Relaxed structures from a DFT study of interstitial O near the interface of amorphous SiO2 on amorphous InGaZnO4

They can include metastable forms and reference structures, such as a clean host or a free molecule. Learned potentials proposed many of the starting structures, and made any amorphous part.

A periodic cell (Ga20In20O151Si35Zn20, charge -1, net moment 1 μB), relaxed in HSE06:
246
Lattice="11 0 0 0 11 0 0 0 26.3236" pbc="T T T"
O 4.449 0.123 0.051
Si 9.366 10.059 0.074
O 7.714 9.965 0.224
O 9.877 0.53 0.301
O 6.756 1.825 0.305
Zn 8.841 2.071 0.376
O 1.59 7.486 0.545
O 4.599 3.626 0.576
Zn 0.448 5.827 0.556
O 2.009 2.49 0.663
Ga 6.274 0.085 0.831
O 1.916 10.416 0.78
In 5.391 5.705 0.938
O 5.299 9.425 0.968
O 6.895 7.164 1.06
O 9.591 5.991 1.158
O 10.047 9.033 1.163
Zn 2.97 3.838 1.881
Ga 0.887 8.779 1.901
In 8.717 7.601 2.037
In 1.798 1.003 2.149
O 9.067 3.056 2.056
O 1.03 4.728 2.175
O 6.509 0.39 2.631
Zn 4.429 9.215 2.625
O 4.296 5.388 2.678
Ga 10.624 3.604 2.811
O 2.542 8.434 2.919
Zn 7.762 2.122 3.101
O 10.835 7.54 3.138
O 6.039 2.982 3.243
O 0.702 10.315 3.158
O 3.528 10.877 3.196
O 3.091 2.478 3.313
O 0.443 2.056 3.38
Zn 3.578 6.935 3.72
In 4.952 1.301 3.794
O 8.114 8.66 3.764
Ga 5.582 4.607 3.852
O 7.057 5.695 3.929
Zn 0.729 5.935 3.851
O 5.077 8.148 4.186
Ga 2.227 9.923 4.174
Zn 7.263 10.363 4.153
O 10.299 4.545 4.441
O 8.518 0.864 4.457
In 10.636 0.644 4.689
O 2.328 6.172 4.939
Zn 6.814 7.422 4.879
In 9.918 8.253 4.876
Ga 2.532 2.267 5.077
O 1.851 0.568 5.347
In 8.407 4.957 5.363
O 5.691 10.881 5.352
O 4.798 4.795 5.51
O 4.335 2.137 5.699
O 2.669 9.036 5.721
O 7.238 3.279 5.811
O 10.734 9.868 5.784
O 8.589 6.975 5.89
Zn 4.822 9.09 5.948
O 1.869 3.622 6.126
O 0.159 7.059 6.144
O 10.243 1.923 6.338
Zn 10.908 3.743 6.286
Ga 3.124 5.028 6.274
In 8.076 1.465 6.504
Ga 1.855 7.572 6.523
Ga 5.595 3.592 6.774
O 6.206 7.926 6.914
Ga 4.703 0.769 6.954
O 8.204 10.475 7.158
O 9.471 4.814 7.288
In 2.018 10.526 7.282
O 2.962 6.425 7.443
Ga 9.979 6.661 7.533
Zn 10.059 9.898 7.623
O 4.282 10.085 7.603
O 6.087 1.736 7.688
O 6.537 4.933 7.832
Ga 7.513 8.892 7.779
O 2.992 1.264 7.879
O 3.98 3.951 7.885
O 1.601 8.658 8.211
O 9.204 8.196 8.27
Zn 10.457 1.745 8.378
O 8.574 2.277 8.441
Zn 5.732 6.66 8.429
O 0.355 0.043 8.485
Ga 2.526 2.9 8.467
Ga 7.962 4.015 8.614
O 0.698 3.272 8.739
O 0.338 6.199 8.817
In 2.301 6.951 9.403
Ga 6.532 1.435 9.515
O 4.365 7.623 9.534
O 6.837 9.198 9.476
Ga 10.828 4.665 9.639
In 4.699 9.62 9.687
Zn 4.84 4.121 9.792
O 6.597 3.267 9.954
O 8.982 4.821 9.95
Zn 0.943 9.608 10.011
O 4.997 0.594 10.112
O 3.174 2.929 10.259
O 6.347 6.169 10.483
O 3.529 5.522 10.572
O 7.713 0.742 10.745
In 8.335 9.713 10.791
O 2.791 10.08 10.808
O 10.317 10.304 10.855
O 1.406 7.924 11.108
In 3.219 1.063 11.152
Ga 7.98 5.798 11.228
O 0.575 4.909 11.32
Ga 4.806 6.707 11.344
O 9.835 2.437 11.452
Zn 2.407 4.217 11.504
O 9.047 7.208 11.666
In 7.8 2.628 11.77
Ga 10.648 0.832 11.87
O 1.337 1.537 12.068
O 4.753 8.439 12.109
In 0.154 6.838 12.35
O 5.804 2.446 12.422
Zn 10.62 3.774 12.621
O 7.654 4.581 12.572
In 2.709 8.855 12.741
O 7.571 9.463 12.702
O 4.615 5.664 13.085
O 3.675 1.117 13.21
O 2.23 6.804 13.399
O 9.98 10.978 13.429
O 2.512 4.124 13.454
Zn 8.537 7.913 13.46
Ga 5.785 9.173 13.534
Si 5.207 1.509 13.63
O 10.262 5.43 13.649
O 6.002 0.09 13.746
Zn 7.97 0.16 13.669
O 10.424 8.318 13.709
O 1.402 10.041 13.812
In 6.041 4.195 13.904
Si 3.168 5.576 13.901
O 8.295 2.045 13.988
In 1.959 2.059 14.065
O 10.912 2.65 14.181
Si 10.863 9.8 14.175
O 6.779 7.808 14.433
O 4.145 9.189 14.557
O 5.245 2.526 14.854
Si 9.51 2.49 14.983
Si 9.797 5.392 15.194
O 9.123 3.966 15.546
O 6.382 5.343 15.503
O 3.458 5.598 15.491
O 8.721 6.587 15.466
Si 7.086 6.739 15.639
O 10.346 9.944 15.72
O 2.136 1.99 16.037
O 0.106 5.614 16.099
Si 4.114 9.668 16.114
O 9.753 1.473 16.211
O 5.414 10.591 16.363
O 2.796 10.489 16.525
O 7.917 10.73 16.588
Si 9.524 10.944 16.68
Si 3.639 5.107 17.026
O 4.412 3.714 17.087
O 6.716 7.398 17.066
O 4.275 8.434 17.129
Si 2.523 0.96 17.178
Si 6.537 0.169 17.343
O 6.351 1.771 17.491
Si 0.609 5.493 17.613
O 2.142 4.989 17.654
Si 5.326 7.481 17.894
O 3.832 1.39 18.044
Si 4.985 2.517 17.98
O 4.528 6.087 17.966
O 0.513 6.983 18.249
O 10.004 10.687 18.189
O 1.346 0.847 18.272
O 10.627 4.508 18.442
O 6.471 10.526 18.829
Si 10.969 0.661 19.048
O 10.133 2.028 19.198
O 5.321 3.114 19.449
O 5.778 8.051 19.351
O 2.53 8.095 19.571
Si 10.344 3.532 19.696
Si 1.08 7.385 19.692
Si 5.854 9.566 19.966
O 4.306 9.899 20.326
O 0.263 0.045 20.499
O 9.04 3.99 20.545
O 3.095 4.098 20.47
O 0.103 8.418 20.457
O 1.242 6.04 20.556
O 0.627 3.515 20.67
Si 4.667 3.859 20.703
Si 3.271 8.782 20.842
O 5.302 5.336 20.933
Si 1.711 4.605 21.1
Si 0.568 9.709 21.332
O 6.648 9.719 21.354
O 3.946 7.59 21.709
O 2.135 9.54 21.702
O 4.872 2.956 22.021
Si 8.704 3.979 22.127
Si 4.951 6.392 22.107
O 7.455 3.022 22.463
O 6.335 7.063 22.535
O 8.388 5.475 22.636
O 1.82 4.76 22.695
O 10.79 9.787 22.717
O 8.819 8.061 22.788
O 6.035 0.809 22.875
O 10.043 3.556 22.92
Si 6.721 10.348 22.869
Si 6.045 2.407 22.981
Si 7.801 6.87 23.144
O 8.312 10.608 23.129
O 4.287 5.526 23.324
Si 9.394 9.45 23.407
Si 2.828 5.088 23.901
O 6.107 9.418 24.014
O 5.703 2.873 24.489
Si 10.418 3.617 24.491
O 2.314 6.409 24.702
O 0.548 2.512 24.76
O 2.838 3.729 24.798
O 7.641 6.826 24.763
O 2.565 0.903 24.955
O 9.684 9.328 24.98
O 10.754 5.083 25.127
O 2.957 9.105 25.18
O 9.01 3.302 25.251
Si 2.039 2.403 25.365
Si 2.8 7.568 25.744
In 6.339 8.352 25.726
In 8.61 5.321 25.861
Si 2.966 10.597 25.873
Si 5.902 3.114 26.075
O 4.323 7.123 26.167
O 6.791 4.478 26.31

A periodic cell (Ga20In20O151Si35Zn20, charge -2), relaxed in HSE06:
246
Lattice="11 0 0 0 11 0 0 0 26.3236" pbc="T T T"
O 7.634 9.996 0.034
O 5.666 1.727 0.292
O 4.369 4.079 0.328
O 4.44 10.023 0.258
O 6.786 4.295 0.37
Zn 9.412 1.895 0.54
O 2.025 2.429 0.64
Zn 0.36 5.806 0.595
O 1.495 7.434 0.562
O 1.858 10.324 0.812
Ga 6.695 0.399 0.937
In 5.405 5.858 0.918
O 9.488 6.101 1.103
O 6.619 7.532 1.075
O 9.969 9.135 1.165
O 8.178 1.006 1.708
Zn 3.016 3.937 1.835
O 9.437 3.324 1.936
In 8.576 7.719 1.856
Ga 0.895 8.832 1.857
In 1.896 1.016 2.159
O 1.19 4.835 2.192
Zn 4.429 9.511 2.348
O 5.967 10.723 2.488
O 4.417 5.475 2.712
O 2.69 8.528 2.828
Ga 10.874 3.71 2.91
Zn 8.03 2.418 2.983
O 10.997 7.607 3.099
O 0.704 10.364 3.163
O 3.442 0.021 3.276
O 3.249 2.609 3.266
O 6.18 2.92 3.259
O 0.659 2.15 3.507
Zn 3.752 7.092 3.73
O 8.19 8.678 3.659
Ga 5.641 4.57 3.818
Zn 0.89 6.06 3.845
Zn 7.465 10.487 3.772
In 5.066 1.265 3.851
O 7.096 5.697 3.903
Ga 2.233 9.907 4.145
O 5.174 8.309 4.226
O 8.614 0.988 4.356
O 10.43 4.642 4.495
In 10.665 0.7 4.718
Zn 6.863 7.488 4.794
In 9.972 8.266 4.776
Ga 2.488 2.293 4.946
O 2.47 6.267 4.934
O 6.178 0.052 5.267
In 8.483 5.008 5.321
O 1.78 0.619 5.391
O 4.826 4.71 5.483
O 4.218 1.985 5.696
O 2.627 9.093 5.712
O 7.305 3.364 5.838
O 8.628 7.027 5.83
O 10.606 9.904 5.779
Zn 5.116 9.392 5.865
O 1.897 3.644 6.101
O 0.213 7.106 6.122
Ga 3.165 5.033 6.246
In 7.899 1.382 6.338
O 10.166 1.982 6.345
Zn 10.934 3.757 6.323
Ga 1.931 7.584 6.49
Ga 5.681 3.687 6.805
O 6.252 8.024 6.935
In 1.975 10.556 7.23
Ga 4.491 1.029 7.257
O 9.467 4.873 7.306
O 8.182 10.619 7.444
O 2.975 6.41 7.452
Ga 10.016 6.72 7.495
O 4.325 10.222 7.492
Zn 10.041 9.94 7.629
O 6.033 1.908 7.652
Ga 7.546 8.942 7.825
O 3.977 3.95 7.88
O 6.537 5.02 7.871
O 2.848 1.289 8.11
O 1.655 8.704 8.216
Zn 10.358 1.746 8.323
O 9.228 8.222 8.267
O 8.458 2.275 8.44
Zn 5.749 6.761 8.423
O 0.339 0.08 8.474
Ga 2.457 3.014 8.485
Ga 7.996 4.079 8.577
O 0.629 3.327 8.709
O 0.349 6.261 8.82
Ga 6.728 1.515 9.421
In 2.32 7.005 9.391
O 4.376 7.698 9.522
O 6.848 9.152 9.538
Ga 10.821 4.733 9.636
In 4.74 9.693 9.604
Zn 4.867 4.16 9.775
O 5.075 0.693 9.922
O 6.63 3.33 9.97
O 8.986 4.853 9.961
Zn 0.982 9.666 9.976
O 3.171 3.023 10.265
O 6.35 6.21 10.497
O 3.541 5.59 10.568
O 7.733 0.763 10.8
In 8.361 9.732 10.792
O 2.862 10.136 10.768
O 10.343 10.322 10.842
In 3.276 1.125 11.053
O 1.434 7.987 11.115
Ga 7.979 5.83 11.231
O 0.588 4.955 11.315
Ga 4.815 6.761 11.337
O 9.845 2.482 11.444
Zn 2.431 4.294 11.523
O 9.063 7.229 11.671
Ga 10.663 0.87 11.826
In 7.805 2.686 11.764
O 1.361 1.553 12.019
O 4.761 8.462 12.133
In 0.174 6.873 12.337
O 5.811 2.483 12.416
Zn 10.647 3.802 12.617
O 7.658 4.626 12.593
In 2.725 8.904 12.718
O 7.583 9.47 12.705
O 3.688 1.133 13.141
O 4.611 5.684 13.093
O 9.995 0.015 13.391
O 2.232 6.835 13.404
O 2.504 4.151 13.468
Zn 8.553 7.927 13.465
Ga 5.801 9.19 13.542
Zn 7.975 0.198 13.58
Si 5.206 1.53 13.604
O 10.281 5.454 13.647
O 6.005 0.112 13.721
O 10.441 8.35 13.685
O 1.414 10.084 13.805
In 6.027 4.218 13.9
Si 3.165 5.605 13.909
In 1.967 2.04 14.022
O 8.296 2.062 13.975
Si 10.868 9.838 14.141
O 10.922 2.655 14.171
O 6.804 7.834 14.46
O 4.154 9.201 14.56
O 5.216 2.539 14.836
Si 9.516 2.491 14.968
Si 9.812 5.391 15.188
O 9.127 3.968 15.531
O 6.392 5.359 15.503
O 3.46 5.63 15.501
O 8.743 6.59 15.48
Si 7.107 6.749 15.652
O 10.321 9.959 15.677
O 2.118 1.954 16.006
O 0.124 5.573 16.099
Si 4.126 9.676 16.114
O 9.739 1.473 16.202
O 5.413 10.621 16.339
O 2.798 10.473 16.538
O 7.911 10.725 16.638
Si 9.517 10.941 16.668
Si 3.655 5.12 17.027
O 4.441 3.734 17.076
O 6.739 7.391 17.09
O 4.309 8.45 17.136
Si 2.52 0.953 17.167
Si 6.519 0.184 17.346
O 6.356 1.789 17.483
Si 0.62 5.425 17.612
O 2.165 4.96 17.659
Si 5.344 7.489 17.91
O 3.829 1.409 18.018
Si 4.988 2.53 17.973
O 4.532 6.102 17.974
O 10.043 10.628 18.151
O 1.365 0.83 18.287
O 0.488 6.902 18.266
O 10.665 4.4 18.422
O 6.375 10.553 18.829
Si 10.986 0.586 19.048
O 10.128 1.938 19.203
O 5.314 3.107 19.45
O 5.775 8.067 19.369
O 2.494 8.008 19.606
Si 10.376 3.441 19.688
Si 1.048 7.288 19.715
Si 5.78 9.588 19.974
O 4.219 9.853 20.339
O 9.098 3.918 20.548
O 3.105 4.034 20.541
O 0.052 8.311 20.462
O 0.254 10.936 20.489
O 1.214 5.938 20.569
O 0.662 3.398 20.656
Si 4.687 3.825 20.734
Si 3.22 8.711 20.879
O 5.291 5.314 20.951
Si 1.699 4.514 21.135
Si 0.497 9.601 21.348
O 6.573 9.824 21.347
O 3.934 7.543 21.739
O 2.061 9.432 21.742
O 4.945 2.914 22.034
Si 8.746 3.867 22.128
Si 4.913 6.328 22.157
O 7.538 2.844 22.401
O 8.315 5.329 22.592
O 1.745 4.679 22.73
O 6.274 6.947 22.685
O 10.658 9.658 22.694
O 8.712 7.863 22.798
Si 6.631 10.335 22.906
Si 6.112 2.427 23.04
O 10.068 3.467 22.961
O 6.031 0.826 23.096
O 8.221 10.428 23.222
O 4.2 5.434 23.317
Si 7.744 6.66 23.271
Si 9.291 9.236 23.412
Si 2.8 4.892 23.927
O 5.868 9.346 23.894
O 5.885 3.155 24.469
Si 10.44 3.405 24.538
O 2.902 3.431 24.633
O 0.613 2.308 24.718
O 2.278 6.117 24.863
O 7.627 6.499 24.864
O 2.621 8.929 25.038
O 9.579 8.982 24.967
O 2.781 0.713 25.115
O 9.037 3.032 25.299
O 10.76 4.837 25.255
Si 2.098 2.195 25.353
Si 2.66 7.443 25.731
In 5.953 8.66 25.764
Si 2.949 10.283 25.917
O 10.076 0.356 26.031
In 8.6 5.006 25.972
Si 5.663 3.227 26.088
O 4.226 7.24 26.17
Si 9.342 9.986 26.228

A periodic cell (Ga20In20O151Si35Zn20, charge -2), relaxed in HSE06:
246
Lattice="11 0 0 0 11 0 0 0 26.3236" pbc="T T T"
Si 9.422 10.068 0.034
O 4.44 0.332 0.052
O 9.958 0.537 0.23
O 7.79 9.986 0.179
O 6.796 1.796 0.275
Zn 8.851 2.035 0.288
Zn 0.53 5.837 0.51
O 1.664 7.505 0.536
O 4.615 3.598 0.607
O 1.984 2.49 0.662
Ga 6.152 0.024 0.786
O 1.998 10.415 0.811
In 5.434 5.678 0.932
O 7.135 6.937 0.955
O 10.13 9.05 1.133
O 5.564 9.266 1.111
O 9.72 5.929 1.219
Zn 3.012 3.817 1.855
Ga 0.975 8.83 1.85
O 9.161 3.006 2.006
In 8.847 7.59 2.009
In 1.898 1.008 2.159
O 1.109 4.724 2.17
O 6.545 0.449 2.558
Zn 4.458 9.204 2.562
O 4.347 5.419 2.691
Ga 10.686 3.598 2.782
O 2.592 8.434 2.922
Zn 7.782 2.083 2.95
O 10.914 7.566 3.136
O 0.755 10.341 3.158
O 3.188 2.468 3.299
O 6.094 2.967 3.314
O 3.602 10.857 3.283
O 0.576 2.111 3.463
O 8.184 8.598 3.722
Zn 0.797 5.939 3.788
Zn 3.65 6.966 3.764
In 5.05 1.259 3.887
Ga 5.586 4.59 3.857
Zn 7.374 10.325 3.916
O 7.044 5.692 3.967
Ga 2.266 9.899 4.174
O 8.598 0.847 4.345
O 5.108 8.195 4.261
O 10.324 4.552 4.414
In 10.66 0.646 4.676
O 2.362 6.171 4.945
Zn 6.839 7.437 4.874
In 9.966 8.223 4.87
Ga 2.482 2.254 5.001
In 8.43 4.936 5.325
O 6.065 10.928 5.3
O 1.814 0.564 5.375
O 4.77 4.706 5.514
O 2.644 9.041 5.739
O 4.232 2.001 5.754
O 10.68 9.871 5.803
O 7.263 3.284 5.861
O 8.617 6.955 5.891
Zn 5.003 9.295 5.915
O 1.844 3.59 6.122
Zn 10.878 3.698 6.235
O 0.184 7.048 6.166
O 10.155 1.908 6.331
Ga 3.106 4.986 6.279
In 7.927 1.339 6.356
Ga 1.895 7.543 6.502
Ga 5.619 3.603 6.796
O 6.225 7.964 6.942
In 1.944 10.504 7.246
Ga 4.482 0.955 7.276
O 9.448 4.789 7.297
O 8.188 10.53 7.369
O 2.963 6.386 7.457
Ga 9.975 6.645 7.522
Zn 10.037 9.881 7.644
O 4.282 10.161 7.552
O 6.021 1.828 7.682
Ga 7.525 8.886 7.832
O 3.932 3.907 7.895
O 6.494 4.944 7.869
O 2.826 1.242 8.103
O 1.615 8.655 8.23
Zn 10.357 1.712 8.327
O 9.207 8.17 8.29
O 8.451 2.215 8.438
Zn 5.711 6.688 8.417
O 0.318 0.036 8.492
Ga 2.434 2.955 8.519
Ga 7.969 4.016 8.571
O 0.615 3.255 8.762
O 0.329 6.196 8.829
Ga 6.695 1.465 9.448
In 2.296 6.96 9.4
O 4.36 7.649 9.528
O 6.839 9.144 9.539
Ga 10.803 4.672 9.653
In 4.725 9.642 9.652
Zn 4.855 4.116 9.778
O 8.963 4.812 9.948
O 5.053 0.644 9.966
O 6.618 3.284 9.976
Zn 0.965 9.626 9.997
O 3.166 2.976 10.286
O 6.341 6.175 10.492
O 3.53 5.548 10.572
O 7.726 0.728 10.806
In 8.354 9.697 10.808
O 2.841 10.094 10.794
O 10.335 10.288 10.872
In 3.263 1.082 11.082
O 1.422 7.946 11.12
Ga 7.972 5.797 11.224
O 0.574 4.923 11.327
Ga 4.807 6.724 11.338
O 9.838 2.449 11.458
Zn 2.417 4.26 11.528
O 9.052 7.2 11.672
In 7.8 2.648 11.773
Ga 10.655 0.838 11.851
O 1.354 1.521 12.034
O 4.762 8.439 12.124
In 0.163 6.848 12.348
O 5.809 2.455 12.427
Zn 10.627 3.781 12.626
O 7.659 4.595 12.59
In 2.724 8.871 12.73
O 7.586 9.45 12.724
O 4.615 5.664 13.094
O 3.69 1.106 13.159
O 2.236 6.814 13.409
O 9.994 10.991 13.425
O 2.509 4.133 13.471
Zn 8.547 7.895 13.472
Ga 5.802 9.166 13.542
Zn 7.978 0.172 13.631
Si 5.208 1.504 13.618
O 6.009 0.089 13.739
O 10.278 5.436 13.657
O 10.433 8.326 13.705
O 1.415 10.049 13.813
In 6.03 4.192 13.903
Si 3.17 5.584 13.913
In 1.969 2.034 14.021
O 8.3 2.048 13.994
O 10.925 2.644 14.175
Si 10.873 9.809 14.166
O 6.787 7.789 14.443
O 4.166 9.184 14.566
O 5.226 2.514 14.848
Si 9.524 2.483 14.98
Si 9.814 5.386 15.201
O 9.142 3.959 15.55
O 6.399 5.323 15.511
O 3.468 5.613 15.503
O 8.736 6.578 15.476
Si 7.098 6.721 15.646
O 10.357 9.943 15.713
O 2.175 1.974 15.991
O 0.122 5.602 16.108
Si 4.14 9.66 16.122
O 9.767 1.468 16.209
O 5.437 10.585 16.371
O 2.817 10.476 16.525
O 7.936 10.723 16.611
Si 9.541 10.94 16.681
Si 3.653 5.106 17.033
Si 2.549 0.96 17.149
O 4.433 3.717 17.079
O 6.734 7.377 17.076
O 4.301 8.428 17.138
Si 6.554 0.166 17.358
O 6.37 1.77 17.493
Si 0.625 5.482 17.623
O 2.157 4.974 17.66
Si 5.347 7.473 17.908
O 3.849 1.391 18.024
Si 5.002 2.519 17.974
O 4.539 6.084 17.978
O 1.363 0.866 18.231
O 0.536 6.979 18.243
O 10.037 10.679 18.184
O 10.642 4.505 18.457
O 6.482 10.527 18.844
Si 0.005 0.66 19.033
O 10.167 2.02 19.189
O 5.326 3.115 19.442
O 5.808 8.046 19.358
O 2.553 8.087 19.566
Si 10.358 3.521 19.709
Si 1.101 7.382 19.688
Si 5.88 9.559 19.987
O 4.328 9.88 20.337
O 0.124 8.425 20.437
O 0.332 0.046 20.473
O 9.035 3.938 20.536
O 3.104 4.099 20.474
O 1.252 6.037 20.551
O 0.637 3.518 20.687
Si 4.677 3.85 20.708
Si 3.293 8.76 20.848
O 5.325 5.32 20.938
Si 1.725 4.609 21.115
Si 0.598 9.71 21.319
O 6.676 9.712 21.367
O 3.95 7.556 21.704
O 2.158 9.519 21.704
O 4.878 2.925 22.006
Si 8.693 3.991 22.121
Si 4.974 6.376 22.117
O 7.449 3.035 22.49
O 8.372 5.512 22.516
O 6.34 7.082 22.528
O 1.843 4.781 22.703
O 8.837 8.077 22.747
O 10.804 9.807 22.685
O 6.058 0.793 22.867
O 10.033 3.617 22.928
Si 6.751 10.335 22.895
Si 6.042 2.39 22.99
Si 7.821 6.884 23.114
O 8.343 10.616 23.135
O 4.317 5.496 23.323
Si 9.421 9.449 23.394
Si 2.85 5.099 23.919
O 6.164 9.397 24.04
O 5.655 2.837 24.485
Si 10.422 3.704 24.5
O 0.533 2.577 24.75
O 2.379 6.454 24.688
O 7.695 6.819 24.723
O 2.832 3.745 24.821
O 2.469 0.892 24.931
O 9.754 9.303 24.953
O 10.791 5.164 25.104
O 3.066 9.148 25.219
O 9.029 3.393 25.278
Si 2.013 2.401 25.36
Si 2.886 7.603 25.745
In 6.434 8.348 25.799
Si 3.058 10.672 25.89
In 8.573 5.375 25.974
Si 5.894 3.056 26.074
O 4.387 7.1 26.17
O 6.772 4.433 26.26

A periodic cell (Ga20In20O151Si35Zn20, charge +2), relaxed in HSE06:
246
Lattice="11 0 0 0 11 0 0 0 26.3236" pbc="T T T"
O 7.521 9.926 0.07
Si 9.187 10.033 0.053
O 6.704 1.887 0.354
O 9.663 0.467 0.473
Zn 8.82 2.12 0.526
O 4.626 3.707 0.517
O 1.43 7.532 0.48
Ga 6.229 0.152 0.639
Zn 0.367 5.718 0.593
O 2.164 2.449 0.691
O 2.112 10.435 0.696
In 5.314 5.753 0.831
O 9.45 6.031 0.966
O 6.486 7.454 1.102
O 9.771 8.972 1.185
Ga 0.535 8.665 1.765
Zn 3.06 3.752 1.931
In 8.397 7.454 1.902
O 3.703 8.47 1.877
In 1.917 0.896 2.103
O 9.1 3.135 2.163
O 1.068 4.65 2.171
O 6.217 10.883 2.438
O 2.886 7.893 2.563
O 4.403 5.251 2.671
Ga 10.739 3.493 2.845
O 0.877 10.034 3.03
O 0.004 7.392 3.066
O 6.053 2.753 3.197
O 0.448 1.842 3.263
Zn 5.174 9.438 3.25
O 3.554 10.668 3.278
O 3.143 2.34 3.401
Zn 7.901 2.392 3.41
O 8.166 8.511 3.679
Ga 5.706 4.427 3.788
In 5.006 1.141 3.936
O 7.136 5.571 3.897
Zn 0.826 5.8 3.889
Zn 7.555 10.314 3.935
Zn 3.951 6.586 4.041
Ga 2.188 10.008 4.319
O 8.556 0.86 4.405
O 5.198 7.92 4.389
O 10.436 4.399 4.496
In 10.64 0.66 4.745
In 10.001 8.124 4.737
O 2.422 6.035 4.949
Zn 6.937 7.322 5.024
O 5.896 10.509 4.989
Ga 2.641 2.176 5.195
In 8.529 4.884 5.349
O 1.797 0.517 5.422
O 4.815 4.581 5.43
O 7.33 3.181 5.631
O 2.755 8.895 5.603
O 10.714 9.801 5.633
O 8.679 6.902 5.828
O 4.342 1.827 5.868
O 0.224 6.971 6.056
Zn 4.959 9.134 6.11
O 1.922 3.523 6.225
O 10.231 1.86 6.407
Ga 3.203 4.922 6.358
In 8.1 1.408 6.537
Zn 10.961 3.67 6.452
Ga 1.917 7.485 6.493
Ga 5.711 3.54 6.761
O 6.296 7.93 7.034
O 8.251 10.464 7.212
O 9.495 4.776 7.29
O 3.058 6.381 7.438
In 2.062 10.453 7.356
Ga 10.048 6.624 7.49
Zn 10.118 9.797 7.527
O 6.18 1.811 7.627
O 4.237 10.143 7.621
Ga 4.538 0.964 7.666
O 6.617 4.919 7.712
O 4.026 3.868 7.887
Ga 7.581 8.903 7.922
O 2.76 1.293 8.1
O 1.589 8.579 8.082
O 9.269 8.143 8.22
Zn 10.433 1.649 8.506
O 8.548 2.256 8.511
Ga 2.434 3.019 8.517
Zn 5.756 6.645 8.476
O 0.338 10.943 8.482
O 0.599 3.285 8.75
Ga 7.983 4.059 8.66
O 0.417 6.158 8.743
In 2.314 7.007 9.396
Ga 6.745 1.524 9.489
O 4.363 7.684 9.52
O 6.904 9.252 9.602
O 4.993 0.746 9.691
Ga 10.807 4.723 9.677
In 4.785 9.644 9.84
O 6.63 3.344 9.945
Zn 4.846 4.123 9.883
O 8.975 4.965 9.931
Zn 0.892 9.709 10.106
O 3.142 3.031 10.276
O 6.315 6.192 10.453
O 3.521 5.577 10.559
O 2.842 10.171 10.771
O 7.644 0.766 10.872
O 10.289 10.46 10.891
In 8.353 9.753 11.01
In 3.149 1.157 11.098
O 1.382 8.029 11.068
Ga 7.955 5.882 11.25
O 0.553 5.019 11.331
Ga 4.787 6.766 11.35
O 9.773 2.56 11.451
Zn 2.381 4.322 11.541
O 8.978 7.336 11.691
Ga 10.589 0.97 11.949
In 7.752 2.658 11.901
O 1.29 1.664 12.033
O 4.774 8.555 12.046
O 5.704 2.522 12.345
In 0.139 6.957 12.367
Zn 10.574 3.894 12.634
O 7.597 4.662 12.579
In 2.709 8.954 12.779
O 7.592 9.53 12.907
O 3.607 1.17 13.135
O 4.575 5.763 13.074
O 2.205 6.904 13.372
O 9.919 0.082 13.471
O 2.472 4.219 13.467
Si 5.13 1.582 13.566
Zn 8.518 7.92 13.586
Ga 5.762 9.235 13.566
O 5.933 0.174 13.682
O 10.235 5.548 13.652
O 10.416 8.425 13.71
O 1.364 10.178 13.747
In 5.972 4.279 13.917
Si 3.129 5.671 13.909
Zn 7.9 0.211 13.97
O 8.234 2.134 14.04
In 1.92 2.134 14.057
O 10.86 2.725 14.149
Si 10.843 9.911 14.178
O 6.628 7.774 14.407
O 4.076 9.244 14.517
O 5.15 2.597 14.788
Si 9.48 2.595 15.001
Si 9.763 5.504 15.202
O 8.65 6.692 15.405
O 9.104 4.074 15.546
O 3.43 5.685 15.488
O 6.371 5.334 15.552
Si 7 6.768 15.64
O 10.378 10.05 15.739
O 2.074 2.043 16.021
O 0.04 5.752 16.132
Si 4.047 9.717 16.092
O 9.742 1.582 16.224
O 5.383 10.606 16.268
O 7.893 10.835 16.4
O 2.741 10.549 16.506
Si 9.507 0.046 16.663
Si 3.583 5.147 17.019
O 4.365 3.758 17.061
O 6.65 7.446 17.053
O 4.213 8.478 17.092
Si 6.506 0.214 17.232
Si 2.45 1.016 17.174
O 6.29 1.805 17.39
O 2.08 4.996 17.618
Si 0.57 5.566 17.635
Si 4.943 2.551 17.937
Si 5.254 7.525 17.877
O 3.774 1.437 18.023
O 4.456 6.134 17.962
O 1.247 0.908 18.246
O 9.874 10.8 18.198
O 0.564 7.047 18.287
O 10.567 4.6 18.469
O 6.49 10.537 18.696
Si 10.884 0.738 19.065
O 10.055 2.113 19.261
O 5.722 8.101 19.322
O 5.349 3.127 19.4
O 2.598 8.173 19.599
Si 10.303 3.626 19.73
Si 1.167 7.423 19.721
Si 5.878 9.627 19.879
O 4.364 10.007 20.331
O 3.079 3.954 20.409
O 0.202 0.064 20.488
O 1.393 6.06 20.546
O 0.174 8.418 20.515
Si 4.662 3.854 20.646
O 0.604 3.566 20.667
O 9.077 4.159 20.673
O 5.156 5.384 20.86
Si 3.325 8.893 20.859
Si 1.758 4.585 21.055
O 6.761 9.791 21.213
Si 0.592 9.758 21.334
O 2.172 9.664 21.691
O 4.021 7.718 21.753
O 4.946 3.015 21.995
Si 4.951 6.437 22.059
Si 8.793 3.975 22.25
O 6.441 6.936 22.394
O 7.527 3.023 22.497
O 1.893 4.706 22.656
O 10.813 9.803 22.732
Si 6.738 10.355 22.743
O 6.068 0.823 22.841
O 8.873 8.015 22.842
Si 6.095 2.419 22.943
O 10.129 3.437 22.983
O 8.492 5.395 23.05
O 8.306 10.574 23.135
Si 7.803 6.877 23.203
O 4.307 5.623 23.343
Si 9.417 9.446 23.402
O 6.029 9.34 23.759
Si 2.859 5.08 23.866
O 5.757 2.881 24.467
Si 10.527 3.44 24.548
O 2.233 6.352 24.687
O 0.691 2.361 24.826
O 2.909 3.734 24.789
O 7.505 6.928 24.814
O 2.952 0.941 25.019
O 2.784 9.083 24.993
O 9.685 9.372 24.996
O 10.839 4.926 25.171
O 9.095 3.167 25.296
Si 2.216 2.372 25.382
In 8.654 5.268 25.563
Si 2.631 7.593 25.633
In 6.082 8.447 25.553
Si 3.139 10.492 25.772
Si 5.938 3.193 26.029
O 4.172 7.234 26.139
O 4.739 10.333 26.221
O 6.839 4.546 26.282
